Relaxed structures: amorphous SiO2/HfO2 with an oxide layer of 50% Al and 50% Li

Each slab has the added oxide between SiO2 below and HfO2 above. Learned potentials melted, quenched and relaxed it. DFT then relaxed only its middle, for up to 12 steps.

A slab (Al4Hf24Li4O104Si24), relaxed in r2SCAN:
160
Lattice="10.5 0 0 0 10.5 0 0 0 29" pbc="T T F"
O 4.485 0.013 5.34
O 4.401 7.62 5.403
O 4.502 2.638 5.887
Si 3.951 9.093 5.939
O 2.312 8.982 5.98
O 3.802 5.15 6.082
Si 5.057 1.201 6.337
O 6.688 1.162 6.502
O 2.048 3.235 6.715
Si 3.596 3.694 6.731
Si 4.222 6.594 6.684
O 0.42 6.954 7.117
Si 1.615 8.083 7.189
O 10.227 4.294 7.34
O 8.996 0.065 7.389
O 5.656 6.439 7.426
O 4.698 9.013 7.403
O 8.428 6.353 7.615
O 2.917 7.122 7.598
Si 7.608 0.792 7.818
Si 0.862 3.185 7.815
O 4.47 0.941 7.854
Si 9.959 5.845 7.856
O 0.477 1.61 7.998
O 0.916 9.347 7.99
Si 10.395 0.1 8.251
O 4.059 3.789 8.278
Si 6.963 6.134 8.318
O 6.933 4.547 8.609
Si 5.059 10.08 8.551
O 8.03 2.126 8.69
O 6.671 10.283 8.717
O 1.39 3.783 9.241
Si 7.12 3.18 9.519
O 10.204 5.808 9.455
O 6.973 7.098 9.603
O 5.684 2.499 9.774
Si 4.29 3.334 9.806
O 4.41 9.674 9.914
O 10.175 10.492 9.868
Si 0.879 5.006 10.233
O 3.256 2.417 10.634
O 4.502 4.736 10.572
O 2.082 6.004 10.608
O 1.138 8.416 10.649
O 7.745 3.296 11.047
Si 0.621 9.912 11.06
Si 7.078 7.234 11.206
O 1.99 0.257 11.281
Si 2.137 7.403 11.443
Si 4.723 9.117 11.384
O 3.656 7.935 11.545
O 6.265 8.576 11.602
O 0.106 4.686 11.662
O 8.61 7.237 11.742
Si 2.408 1.727 11.825
Li 8.689 5.124 11.754
O 6.422 5.912 11.83
O 0.973 2.437 12.079
Si 5.073 5.013 12.064
O 10.286 9.798 12.441
O 4.748 10.347 12.375
Si 7.141 3.103 12.629
O 5.583 3.547 12.602
Si 0.646 3.778 12.949
O 1.522 7.304 12.935
O 4.062 5.719 13.018
Li 6.599 10.325 13.099
Hf 9.841 7.893 13.186
O 3.081 1.767 13.299
O 7.958 4.285 13.318
O 7.306 1.729 13.493
O 1.913 4.404 13.73
Al 3.999 0.407 13.836
Li 10.107 0.845 13.839
O 10.202 3.346 14.173
O 10.026 6.212 14.18
O 8.464 8.626 14.4
Hf 2.885 6.402 14.523
O 3.06 9.689 14.617
O 5.481 0.349 14.829
Hf 8.837 4.918 14.962
O 4.449 7.484 14.985
O 7.354 6.338 15.088
Al 6.768 1.5 15.297
O 0.326 0.129 15.363
Li 5.587 6.114 15.494
Hf 1.968 3.423 15.615
O 1.598 7.58 15.685
Si 7.827 7.788 15.688
Al 1.624 9.491 15.733
O 3.415 4.898 15.802
O 6.242 2.984 16.146
Hf 4.635 9.169 16.092
O 8.107 1.129 16.445
O 6.683 8.677 16.43
O 3.413 2.416 16.6
O 0.887 4.886 16.593
O 8.974 4.057 16.744
O 9.038 7.357 16.674
O 0.551 2.443 16.752
O 2.818 10.274 16.957
Hf 10.136 0.542 17.301
O 5.559 5.85 17.294
Hf 0.306 6.939 17.326
O 0.652 9.127 17.286
O 5.279 0.161 17.494
Hf 4.658 4.059 17.457
O 3.891 8.087 17.627
Si 10.497 3.825 17.733
Hf 7.559 2.872 17.753
Al 3.744 1.079 17.853
O 9.459 2.54 18.564
O 10.082 5.313 18.55
Hf 2.361 8.999 18.617
Hf 6.858 10.044 18.662
O 8.868 9.984 18.65
O 6.206 3.828 18.799
O 3.622 5.14 18.831
Hf 4.95 6.801 18.944
O 6.907 1.504 19.02
O 4.022 2.462 19.038
O 1.199 3.456 18.952
O 0.93 7.598 19.139
O 0.825 0.436 19.156
O 3.454 0.009 19.42
O 6.328 8.289 19.477
O 8.939 7.441 19.829
O 3.4 7.742 20.041
Hf 0.043 2.208 20.291
Hf 2.732 4.001 20.263
Hf 5.501 2.192 20.512
Hf 9.979 9.137 20.488
Hf 10.138 5.844 20.564
O 5.909 6.049 20.603
O 6.215 0.136 20.736
O 1.67 5.506 20.881
Hf 2.574 0.415 21.116
O 9.763 3.84 21.162
Hf 7.436 7.459 21.197
O 9.722 0.672 21.259
O 1.821 2.344 21.288
O 4.455 3.967 21.39
O 1.288 9.47 21.419
O 7.243 2.547 21.454
O 0.202 7.381 21.667
Hf 2.293 7.539 21.671
O 8.378 9.138 21.815
O 4.29 1.158 21.94
O 8.499 5.88 21.904
Hf 8.011 0.796 22.374
Hf 5.097 5.681 22.413
O 3.41 9.272 22.372
Hf 5.329 9.723 22.353
O 5.895 7.751 22.523
Hf 8.136 3.923 22.588
O 3.343 6.412 22.915
O 6.481 4.682 23.387
O 6.569 0.104 23.544
O 8.734 2.268 23.493

A slab (Al4Hf24Li4O104Si24), relaxed in r2SCAN:
160
Lattice="10.5 0 0 0 10.5 0 0 0 28" pbc="T T F"
O 0.985 2.749 5.263
O 1.237 5.369 5.39
O 4.037 5.784 5.461
O 2.121 0.061 5.637
O 10.129 0.573 5.638
O 2.299 7.861 5.615
O 9.185 4.072 5.846
O 6.572 4.59 5.949
Si 2.515 6.272 5.938
O 8.583 8.67 5.943
Si 1.067 1.28 5.973
O 7.373 2.01 6.025
Si 0.334 4.105 5.96
O 6.233 7.219 6.009
Si 5.492 5.781 6.275
Si 7.741 3.559 6.477
Si 1.964 9.177 6.512
O 6.373 9.893 6.482
Si 7.108 8.425 6.641
Si 9.562 9.841 6.551
Si 7.122 0.737 7.04
O 0.416 9.106 7.062
O 1.441 1.63 7.541
O 8.574 0.166 7.567
O 0.587 4.054 7.561
O 2.531 6.176 7.556
O 5.068 5.57 7.835
O 2.905 9.26 7.838
O 7.752 3.458 8.133
O 3.155 3.699 8.106
O 7.347 8.009 8.201
O 6.284 1.317 8.297
Si 1.657 3.068 8.278
Si 3.575 5.255 8.39
Si 7.019 2.449 9.224
Si 3.022 9.291 9.469
Si 8.087 8.102 9.599
O 9.572 8.776 9.557
O 1.196 2.969 9.819
O 1.768 8.299 9.866
O 3.321 5.594 9.951
O 4.515 8.89 9.998
O 5.768 3.112 10.051
O 8.26 6.624 10.237
O 2.708 0.147 10.349
O 8.114 1.98 10.256
O 7.142 8.994 10.519
Si 0.348 8.605 10.559
O 9.819 4.705 10.854
Li 9.271 0.792 11.011
Si 0.553 3.657 11.116
Si 5.662 8.929 11.184
Li 8.381 3.42 11.334
Si 9.318 6.175 11.364
O 0.429 10.034 11.379
Si 3.113 5.163 11.498
O 10.487 7.314 11.495
Si 5.605 3.351 11.643
Si 2.025 10.437 11.84
O 4.218 4.106 11.891
O 1.665 4.538 11.85
O 10.355 2.482 11.975
O 5.502 7.518 11.995
O 6.864 4.268 12.113
O 5.804 10.036 12.309
O 3.252 6.383 12.54
O 2.49 9.061 12.535
O 5.463 2.059 12.611
O 2.218 1.107 12.895
O 8.736 6.118 12.864
O 8.591 0.961 12.973
Si 4.606 6.981 13.201
Al 7.198 10.418 13.344
Si 9.603 2.129 13.408
O 8.041 8.954 13.822
O 8.878 3.462 13.919
Hf 7.318 4.75 14.041
O 5.5 6.058 14.187
Al 2.24 8.575 14.177
Si 5.412 1.985 14.251
Hf 9.222 7.561 14.348
O 3.944 7.929 14.418
O 0.297 1.76 14.482
O 0.738 7.726 14.597
O 6.208 0.62 14.651
Al 2.21 1.134 14.688
O 6.119 3.36 14.723
O 3.906 1.913 14.944
Li 5.288 9.531 15.244
O 8.117 6.194 15.289
O 2.03 9.94 15.288
O 3.292 4.87 15.46
Li 1.477 5.569 15.507
Al 0.206 2.587 16.034
Hf 4.36 6.442 16.075
O 0.197 4.298 16.292
O 1.896 1.999 16.418
O 9.321 8.161 16.426
O 2.43 7.261 16.591
O 5.778 8.309 16.636
O 9.198 2.239 16.816
Hf 3.665 3.336 16.769
Hf 0.725 8.729 16.846
O 6.066 5.761 16.873
O 5.543 3.074 17.237
Hf 7.575 7.137 17.154
O 0.329 10.498 17.749
O 3.92 5.167 17.918
Hf 9.807 4.181 18.141
O 8.106 5.346 18.085
O 3.738 10.407 18.055
O 7.187 0.04 18.16
Hf 2.148 1.023 18.401
Hf 8.813 1.09 18.364
Hf 6.228 4.398 18.399
Hf 5.509 9.332 18.404
Hf 2.357 6.471 18.5
O 3.321 2.617 18.643
O 0.814 5.238 18.626
O 0.866 7.948 18.633
O 0.284 2.469 18.874
O 7.681 2.854 18.888
O 4.016 7.838 18.908
O 7.173 7.978 18.868
O 2.186 1.234 20.494
O 5.695 1.238 20.491
O 9.196 1.237 20.487
O 2.184 6.486 20.495
O 5.693 6.491 20.491
O 9.191 6.49 20.498
O 2.189 3.758 20.694
O 5.691 3.762 20.684
O 9.19 3.765 20.685
O 2.199 9.011 20.69
O 5.698 9.014 20.682
O 9.201 9.012 20.69
Hf 0.437 2.644 20.977
Hf 3.941 2.647 20.979
Hf 7.443 2.646 20.973
Hf 0.448 7.895 20.984
Hf 3.947 7.898 20.977
Hf 7.447 7.897 20.978
Hf 2.189 5.23 22.079
Hf 5.692 5.231 22.073
Hf 9.19 5.23 22.079
Hf 2.199 10.48 22.079
Hf 5.7 10.48 22.074
Hf 9.2 10.483 22.074
O 0.442 1.269 22.448
O 3.944 1.271 22.447
O 7.452 1.271 22.442
O 3.94 6.521 22.445
O 0.436 4.078 22.506
O 3.943 4.082 22.504
O 7.439 4.081 22.501
O 0.442 6.519 22.456
O 7.438 6.523 22.451
O 0.452 9.327 22.511
O 3.954 9.33 22.505
O 7.447 9.33 22.503

A slab (Al4Hf24Li4O104Si24), relaxed in r2SCAN:
160
Lattice="10.5 0 0 0 10.5 0 0 0 28" pbc="T T F"
O 3.092 10.142 5.344
O 5.09 1.649 5.361
O 2.459 2.173 5.377
O 7.808 2.2 5.626
O 2.63 7.328 5.651
Si 3.602 1.123 5.846
O 10.441 2.784 5.941
O 6.095 4.151 5.888
O 2.141 4.635 6.034
O 9.418 0.23 6.104
Si 6.279 2.517 6.078
O 0.182 6.115 6.096
Si 3.26 8.761 6.194
Si 1.507 3.139 6.273
Si 9.194 1.832 6.402
Si 1.749 6.162 6.427
O 4.846 8.746 6.417
O 8.343 5.433 6.533
O 9.32 8.074 6.661
O 6.265 6.781 6.833
Si 6.777 5.261 6.878
Si 9.443 6.507 7.032
O 7.219 9.412 6.956
Si 8.832 9.543 7.057
Si 6.088 8.315 7.324
O 3.617 1.126 7.477
O 6.202 2.205 7.677
O 2.619 8.9 7.672
O 1.699 2.822 7.868
O 8.988 1.961 8.027
O 1.749 6.509 8.034
O 6.53 4.688 8.378
Si 3.077 2.262 8.504
O 4.138 3.494 8.604
O 9.324 9.931 8.556
O 9.465 6.393 8.664
Si 2.61 7.685 8.746
Si 5.746 3.326 8.755
O 5.972 8.357 8.956
O 3.969 6.852 9.06
Si 9.41 0.962 9.241
Li 10.088 7.987 9.845
O 0.387 0.983 9.866
O 2.901 1.621 9.943
Si 9.674 5.368 10.007
O 8.595 4.142 10.118
O 0.642 4.912 10.148
Si 5.035 7.633 10.085
O 1.782 8.182 10.078
O 6.229 2.897 10.209
O 8.398 1.422 10.407
Si 7.769 2.898 10.753
Si 1.639 1.224 10.868
O 4.134 8.739 10.897
O 9.224 6.625 11.028
O 5.758 6.73 11.221
Li 1.796 4.229 11.266
Si 2.578 8.837 11.395
O 2.035 10.333 11.589
O 1.487 2.397 11.936
O 7.63 3.061 12.321
Si 9.222 6.692 12.664
Si 6.089 6.397 12.831
O 2.299 8.055 12.763
O 2.359 4.967 12.9
O 5.798 4.815 13.126
O 10.089 5.408 13.143
O 7.657 6.678 13.131
O 9.969 8.009 13.171
O 5.184 2.346 13.42
Si 6.488 3.301 13.443
Li 3.257 6.534 13.415
Li 3.743 3.696 13.478
Al 1.264 2.239 13.677
O 10.473 1.116 13.792
Si 1.04 5.096 13.838
O 5.086 7.28 13.769
Al 0.993 8.067 13.994
O 2.793 2.111 14.563
O 0.837 3.684 14.568
Al 4.453 1.404 14.774
O 7.306 3.116 14.785
O 1.388 6.457 14.752
O 4.704 10.166 14.808
O 1.018 9.543 14.924
Si 10.307 0.195 15.068
Al 4.788 8.466 15.107
O 8.812 10.278 15.44
O 4.973 2.321 16.213
O 3.386 8.055 16.176
O 0.472 0.916 16.424
O 3.331 4.67 16.412
O 6.019 8.098 16.4
Hf 2.275 2.966 16.667
Hf 7.091 2.975 16.728
O 8.552 4.621 16.696
O 6.029 4.788 16.683
O 8.597 7.826 16.695
O 2.975 1.023 16.88
O 0.889 4.573 16.871
O 0.908 7.983 16.892
Hf 7.502 9.636 16.88
Hf 2.057 6.271 16.961
Hf 2.136 9.716 16.957
O 6.697 0.93 17.06
Hf 7.474 6.22 17.139
Hf 4.741 1.236 18.025
O 8.801 2.561 18.001
Hf 4.671 4.601 18.147
Hf 9.941 4.414 18.197
Hf 9.969 7.942 18.249
Hf 4.832 8.07 18.218
Hf 10.067 1.064 18.273
O 3.498 2.942 18.345
O 3.583 6.396 18.317
O 3.74 9.725 18.256
O 8.959 9.835 18.258
O 0.855 2.695 18.572
O 6.038 2.924 18.626
O 8.855 6.208 18.619
O 6.299 9.468 18.649
O 0.99 9.863 18.634
O 0.872 6.266 18.682
O 6.14 6.362 18.676
O 5.001 1.031 20.316
O 10.251 1.036 20.304
O 4.997 4.526 20.318
O 10.247 4.531 20.305
O 4.998 8.022 20.317
O 10.249 8.033 20.306
O 2.28 1.03 20.5
O 7.529 1.028 20.509
O 2.276 4.535 20.502
O 7.523 4.526 20.518
O 2.278 8.033 20.502
O 7.527 8.028 20.513
Hf 1.163 2.782 20.783
Hf 6.412 2.776 20.804
Hf 1.162 6.283 20.786
Hf 6.412 6.277 20.804
Hf 1.163 9.783 20.786
Hf 6.415 9.778 20.8
Hf 3.747 1.029 21.897
Hf 9.004 1.029 21.895
Hf 3.745 4.53 21.898
Hf 9.004 4.527 21.896
Hf 3.745 8.029 21.898
Hf 9.002 8.029 21.896
O 2.6 2.781 22.313
O 5.042 2.776 22.277
O 7.857 2.776 22.329
O 10.299 2.782 22.262
O 2.6 6.283 22.317
O 5.043 6.274 22.277
O 7.858 6.28 22.326
O 10.298 6.28 22.262
O 2.599 9.781 22.32
O 5.042 9.778 22.267
O 7.856 9.78 22.326
O 10.297 9.784 22.261

A slab (Al4Hf24Li4O104Si24), relaxed in r2SCAN:
160
Lattice="10.5 0 0 0 10.5 0 0 0 28" pbc="T T F"
O 4.387 8.602 5.373
O 2.157 7.042 5.513
O 7.006 9.18 5.538
O 1.742 9.541 5.591
O 4.971 0.527 5.783
O 9.665 8.575 5.8
Si 2.89 8.423 5.948
Si 5.517 9.542 6.09
O 5.868 2.868 6.227
O 10.315 5.756 6.193
O 10.125 0.453 6.321
O 2.182 4.626 6.253
O 7.888 6.806 6.297
O 8.047 4.34 6.397
Si 8.16 8.385 6.372
Si 0.329 9.527 6.41
O 3.144 2.26 6.536
Si 1.388 6 6.49
Si 4.702 1.822 6.694
O 0.4 2.81 6.711
Si 8.85 5.644 6.861
Si 1.938 3.24 7.015
Si 7.188 3.207 7.119
Si 9.874 1.693 7.292
O 8.286 2.009 7.275
O 3.113 8.473 7.565
O 5.635 9.435 7.703
O 0.643 9.047 7.948
O 1.496 6.551 8.022
O 8.072 8.752 7.966
O 4.987 1.571 8.287
O 8.966 5.626 8.485
Si 1.843 8.073 8.489
O 1.97 3.516 8.6
O 6.578 3.609 8.589
O 10.328 1.296 8.777
Si 6.776 9.222 8.83
Si 5.486 2.629 9.407
Li 9.447 9.347 9.623
O 6.741 6.046 9.702
O 7.648 10.43 9.683
Si 8.304 6.094 9.845
O 4.061 3.076 10.032
O 5.931 8.547 9.97
Si 2.451 3.321 10.118
O 2.06 8.22 10.076
Si 10.353 1.618 10.349
O 8.799 7.683 10.391
O 6.261 1.915 10.601
O 8.863 2.156 10.705
O 1.242 2.352 10.707
Al 5.755 7.037 10.758
Si 7.595 1.071 10.886
O 4.238 6.296 10.94
O 10.385 0.186 11.129
O 2.386 4.536 11.132
O 8.805 5.553 11.34
O 2.429 10.44 11.525
Si 2.429 8.797 11.569
Si 8.442 7.11 11.919
Si 3.604 5.258 11.958
O 6.831 7.212 12.182
Si 1.001 0.026 12.335
O 7.704 0.465 12.386
O 4.811 4.325 12.521
O 3.576 8.248 12.472
O 0.979 8.837 12.535
Li 9.059 4.067 13.149
O 6.506 2.472 13.23
O 2.679 5.807 13.185
O 8.935 7.553 13.352
O 0.862 0.896 13.62
Si 5.913 3.908 13.646
O 0.698 3.689 13.714
O 7.266 4.875 13.679
Si 7.566 1.376 13.785
O 8.954 2.174 14.121
Si 1.497 5.057 14.1
O 0.378 6.186 14.216
Hf 7.12 6.705 14.383
O 5.23 6.703 14.519
Hf 3.777 8.019 14.506
Al 0.172 2.214 14.562
Hf 0.212 8.123 14.59
O 4.88 9.543 14.656
O 7.004 0.682 15.123
O 5.267 3.875 15.085
O 9.431 9.523 15.06
O 1.969 8.896 15.178
O 2.358 4.816 15.43
O 7.672 6.612 16.219
O 0.531 2.378 16.343
Hf 5.668 10.141 16.355
Li 7.688 1.801 16.584
O 0.066 7.7 16.626
O 3.648 7.863 16.643
O 7.576 3.693 16.793
O 3.702 3.029 16.951
Hf 5.641 3.975 17.018
O 7.197 9.016 16.989
Al 2.281 9.237 17.043
Hf 9.302 9.451 17.01
Hf 1.836 3.974 17.081
O 0 4.927 17.125
O 3.641 10.459 17.237
O 0.77 10.255 17.415
O 5.884 1.24 17.498
Al 8.91 4.362 17.67
O 8.837 0.733 17.756
O 5.467 5.819 17.754
Hf 7.198 7.21 18.085
O 2.17 5.639 18.225
Hf 0.133 1.502 18.268
Hf 3.979 1.673 18.341
Hf 0.201 6.63 18.31
Hf 3.809 6.934 18.368
O 8.743 5.881 18.547
O 2.048 8.223 18.635
O 1.958 2.501 18.696
O 9.339 3.054 18.74
O 9.07 8.275 18.694
O 5.349 3.141 18.838
O 5.456 8.163 18.772
Li 7.29 0.943 18.939
O 0.263 4.725 20.348
O 3.763 4.725 20.349
O 7.265 4.722 20.349
O 0.271 9.976 20.344
O 3.77 9.971 20.345
O 7.265 9.974 20.347
O 0.264 2.199 20.542
O 3.766 2.197 20.535
O 7.262 2.196 20.54
O 0.26 7.448 20.543
O 3.764 7.446 20.545
O 7.268 7.444 20.537
Hf 2.015 3.314 20.828
Hf 5.513 3.316 20.83
Hf 9.012 3.314 20.83
Hf 2.013 8.562 20.828
Hf 5.517 8.562 20.829
Hf 9.014 8.564 20.828
Hf 0.266 0.727 21.928
Hf 3.767 0.727 21.926
Hf 7.263 0.729 21.931
Hf 0.259 5.977 21.933
Hf 3.761 5.976 21.935
Hf 7.264 5.978 21.932
O 2.012 4.681 22.304
O 5.511 4.684 22.305
O 9.012 4.684 22.303
O 2.018 9.931 22.299
O 5.518 9.934 22.301
O 9.018 9.937 22.296
O 2.018 1.872 22.351
O 5.512 1.877 22.358
O 9.012 1.877 22.357
O 2.008 7.123 22.357
O 5.517 7.125 22.356
O 9.01 7.129 22.363

A slab (Al4Hf24Li4O104Si24), relaxed in r2SCAN:
160
Lattice="10.5 0 0 0 10.5 0 0 0 28" pbc="T T F"
O 1.002 2.716 5.312
O 2.278 7.878 5.333
O 2.104 0.169 5.375
O 9.487 4.816 5.429
O 1.642 5.239 5.44
O 3.65 2.209 5.577
O 10.461 9.365 5.636
Si 2.14 1.703 5.926
Si 0.465 4.179 5.854
Si 1.547 9.244 5.915
O 4.192 6.049 6.019
Si 2.596 6.413 6.038
O 9.032 7.354 6.02
O 7.857 9.764 5.982
O 6.905 5.936 6.077
O 5.622 3.816 6.176
O 6.033 1.217 6.348
Si 8.516 5.862 6.29
Si 9.152 8.893 6.448
Si 4.952 2.414 6.524
Si 5.515 5.344 6.692
Si 6.982 0.121 7.051
O 0.287 3.91 7.444
O 1.738 9.137 7.519
O 2.01 1.713 7.563
O 2.138 6.531 7.593
O 8.753 5.523 7.854
O 6.092 9.52 7.881
O 8.085 0.843 8.034
O 4.447 2.524 8.075
O 9.304 9.105 8.083
O 5.449 5.414 8.327
O 3.814 0.083 8.443
Si 2.284 7.912 8.416
Si 9.769 4.477 8.544
Si 3.244 1.565 8.605
O 3.886 8.082 8.664
O 8.585 3.354 8.919
Si 4.805 9.402 8.852
Si 9.03 10.427 9.025
O 10.295 0.538 9.679
Si 5.662 5.602 9.915
O 1.846 7.517 9.949
O 10.376 4.843 10.024
O 2.844 2.018 10.09
Si 7.631 3.125 10.217
O 7.982 9.814 10.208
O 6.846 1.693 10.28
O 5.351 9.808 10.316
O 6.438 4.235 10.394
O 4.029 5.764 10.448
O 6.421 6.875 10.471
Li 8.121 7.748 10.545
Si 6.687 0.151 10.758
Si 2.666 6.458 10.896
Li 0.565 10.18 11.001
O 8.759 3.2 11.418
Si 10.155 4.043 11.492
Si 2.321 2.174 11.607
O 1.099 3.264 11.692
O 1.809 0.697 12.062
O 9.045 7.456 12.237
O 6.527 0.131 12.329
O 2.062 6.282 12.274
Li 6.354 7.056 12.316
O 3.537 2.619 12.579
O 10.029 4.928 12.834
O 0.009 9.662 12.823
Li 1.579 4.799 13.227
Si 9.432 8.567 13.381
Si 1.101 0.243 13.503
Al 8.936 6.109 13.581
O 7.126 6.153 13.692
O 7.892 8.986 13.792
Si 6.909 10.249 13.838
O 0.362 1.56 14.034
Si 4.098 3.206 14.008
O 5.734 3.268 14.104
O 3.308 4.615 14.182
O 7.762 1.018 14.37
O 10.058 7.47 14.443
O 2.219 10.032 14.405
O 3.962 7.437 14.56
O 5.53 10.079 14.635
Al 6.934 2.406 15.02
Al 9.594 1.346 15.207
Hf 3.839 9.229 15.247
O 3.677 2.265 15.273
Al 3.372 5.959 15.309
O 9.654 10.059 15.341
O 8.611 2.909 15.491
O 8.754 5.728 15.513
Hf 6.679 6.332 15.615
O 4.844 5.59 16.258
O 1.881 6.008 16.264
Hf 10.415 6.841 16.415
O 6.507 8.082 16.431
O 6.259 1.905 16.593
O 1.05 8.504 16.845
O 0.051 1.36 16.863
Hf 4.31 2.375 17.126
Hf 8.708 4.126 17.071
O 3.677 8.957 17.157
Hf 9.99 9.773 17.213
O 6.979 5.07 17.262
O 10.385 5.043 17.389
O 9.002 7.937 17.499
O 3.109 1.065 17.784
O 3.375 3.997 17.765
O 8.268 10.373 18.076
Hf 1.748 5.111 18.334
Hf 5.106 5.255 18.27
Hf 7.052 8.601 18.275
Hf 1.337 1.528 18.382
O 8.556 2.763 18.43
Hf 2.352 8.254 18.44
Hf 7.112 1.472 18.459
O 3.373 6.481 18.585
O 5.609 3.177 18.791
O 0.83 6.874 18.852
O 5.989 6.935 18.924
O 0.792 10.16 18.885
O 5.921 10.242 18.877
O 0.897 3.349 18.956
O 1.932 1.543 20.537
O 7.179 1.539 20.525
O 1.935 5.04 20.544
O 7.182 5.046 20.527
O 1.932 8.536 20.537
O 7.18 8.537 20.532
O 4.652 1.531 20.725
O 9.908 1.541 20.727
O 4.658 5.034 20.734
O 9.909 5.038 20.731
O 4.656 8.532 20.731
O 9.907 8.539 20.725
Hf 0.526 3.289 21.025
Hf 5.769 3.283 21.009
Hf 0.526 6.789 21.022
Hf 5.775 6.784 21.019
Hf 0.523 10.288 21.017
Hf 5.77 10.284 21.014
Hf 3.188 1.53 22.122
Hf 8.435 1.538 22.111
Hf 3.191 5.031 22.127
Hf 8.436 5.038 22.114
Hf 3.188 8.53 22.122
Hf 8.438 8.538 22.114
O 1.896 3.283 22.5
O 4.34 3.278 22.544
O 7.144 3.29 22.476
O 9.584 3.287 22.546
O 1.896 6.79 22.499
O 4.34 6.78 22.549
O 7.146 6.789 22.493
O 9.585 6.79 22.54
O 1.896 10.288 22.488
O 4.339 10.28 22.547
O 7.144 10.294 22.483
O 9.585 10.288 22.54

A slab (Al4Hf24Li4O104Si24), relaxed in r2SCAN:
160
Lattice="10.5 0 0 0 10.5 0 0 0 28" pbc="T T F"
O 3.56 4.599 5.318
O 1.228 3.155 5.52
O 5.62 2.829 5.644
O 6.222 5.467 5.572
O 1.014 5.761 5.67
O 0.452 0.403 5.915
O 6.392 0.08 6.029
Si 5.069 4.354 5.964
Si 2.032 4.522 5.969
O 8.871 6.285 5.985
O 6.923 8.059 6.093
O 0.21 8.219 6.175
Si 7.275 6.494 6.327
Si 0.953 1.858 6.481
Si 10.4 6.647 6.472
Si 6.131 1.59 6.596
Si 10.399 9.663 6.848
Si 7.186 9.444 6.908
O 8.786 9.761 7.018
O 2.431 1.623 7.091
O 7.603 1.926 7.155
O 10.278 2.245 7.536
O 4.848 4.446 7.571
O 2.263 4.556 7.581
O 5.017 1.381 7.749
O 8.531 4.134 7.911
O 7.056 6.276 7.918
Si 8.781 2.547 8.043
O 0.083 6.417 8.082
Si 3.51 1.493 8.283
O 0.661 9.747 8.293
O 6.623 9.384 8.443
Si 3.548 4.322 8.54
Si 7.683 5.137 8.849
O 3.064 0.186 9.092
O 3.448 2.837 9.188
O 3.4 5.641 9.421
Si 1.528 10.353 9.508
O 8.7 2.012 9.594
Si 10.251 6.422 9.657
O 5.24 7.417 9.738
Si 6.268 8.645 9.841
O 6.663 4.482 9.911
O 8.845 5.701 9.852
O 0.613 1.111 9.981
O 10.163 7.969 10.199
O 7.636 8.026 10.413
Si 9.616 1.173 10.625
Si 4.136 6.526 10.558
O 0.879 5.884 10.684
O 1.8 9.463 10.83
O 5.816 9.742 10.939
O 8.998 10.219 10.957
Si 8.961 8.591 11.09
Li 1.519 7.666 11.285
O 4.708 5.255 11.428
Si 6.203 4.612 11.483
O 3.3 7.448 11.508
O 1.19 3.578 11.579
O 9.912 1.813 12.118
O 6.111 3.191 12.184
Si 0.911 5.106 12.17
O 2.024 1.02 12.294
Si 2.425 9.945 12.288
Si 0.992 2.235 12.405
O 6.92 5.756 12.392
Si 5.528 9.606 12.535
O 9.06 8.242 12.655
O 3.973 9.997 12.684
O 9.993 5.44 12.885
Li 3.865 4.693 13.055
O 2.132 5.472 13.097
O 5.902 8.14 13.094
Li 3.11 7.048 13.342
O 1.719 8.949 13.323
O 6.331 0.258 13.359
Li 8.476 10.01 13.438
Si 6.284 6.626 13.672
Al 9.243 6.792 13.74
Hf 5.897 2.196 13.921
O 3.972 2.942 13.924
O 1.012 2.624 13.993
O 7.798 2.594 14.18
O 4.883 5.971 14.243
O 10.024 0.098 14.487
O 7.656 6.685 14.564
Hf 9.547 2.135 14.772
Al 2.538 3.027 14.875
O 10.467 7.358 14.916
Hf 0.777 9.199 15.126
O 2.329 4.425 15.939
O 10.005 3.715 15.953
O 5.586 2.136 16.062
O 2.599 9.648 16.076
O 2.608 1.889 16.215
O 2.347 6.929 16.289
O 5.433 7.5 16.276
Hf 4.245 5.879 16.447
O 8.873 1.401 16.501
Hf 0.674 5.629 16.497
O 6.074 4.921 16.555
O 5.957 10.216 16.637
Hf 4.072 0.486 16.752
O 9.209 6.229 16.806
Al 7.519 0.438 17.132
Al 7.588 5.608 17.12
O 0.338 9.097 17.15
O 7.948 9.353 17.717
Hf 5.863 3.216 17.795
Hf 2.387 8.304 17.798
Hf 9.525 2.925 17.854
Hf 2.335 3.085 17.889
O 4.051 4.261 17.855
Hf 9.369 7.959 17.917
Hf 5.847 8.484 17.851
O 7.828 4.094 17.996
O 0.676 4.323 18.058
O 4.024 9.524 18.175
O 4.085 1.74 18.339
O 0.706 6.931 18.324
O 7.383 6.935 18.317
O 4.034 6.963 18.294
O 7.328 1.637 18.388
O 0.642 1.769 18.359
O 2.318 2.873 19.991
O 5.821 2.876 19.988
O 9.312 2.879 19.992
O 2.334 8.122 19.984
O 5.828 8.125 19.984
O 9.32 8.127 19.991
O 2.323 0.346 20.18
O 5.827 0.35 20.179
O 9.325 0.349 20.183
O 2.326 5.594 20.184
O 5.827 5.597 20.186
O 9.326 5.6 20.194
Hf 0.574 1.462 20.473
Hf 4.075 1.464 20.469
Hf 7.575 1.468 20.471
Hf 0.579 6.71 20.474
Hf 4.078 6.713 20.47
Hf 7.575 6.716 20.476
Hf 2.324 4.126 21.576
Hf 5.823 4.126 21.576
Hf 9.322 4.127 21.581
Hf 2.329 9.375 21.569
Hf 5.827 9.378 21.569
Hf 9.326 9.379 21.574
O 0.568 2.83 21.947
O 4.073 2.833 21.944
O 7.567 2.834 21.949
O 0.583 8.081 21.941
O 4.082 8.083 21.942
O 7.572 8.085 21.948
O 0.576 0.022 22
O 4.076 0.025 21.994
O 7.578 0.028 21.997
O 0.578 5.272 22.006
O 4.072 5.276 22.002
O 7.573 5.277 22.006
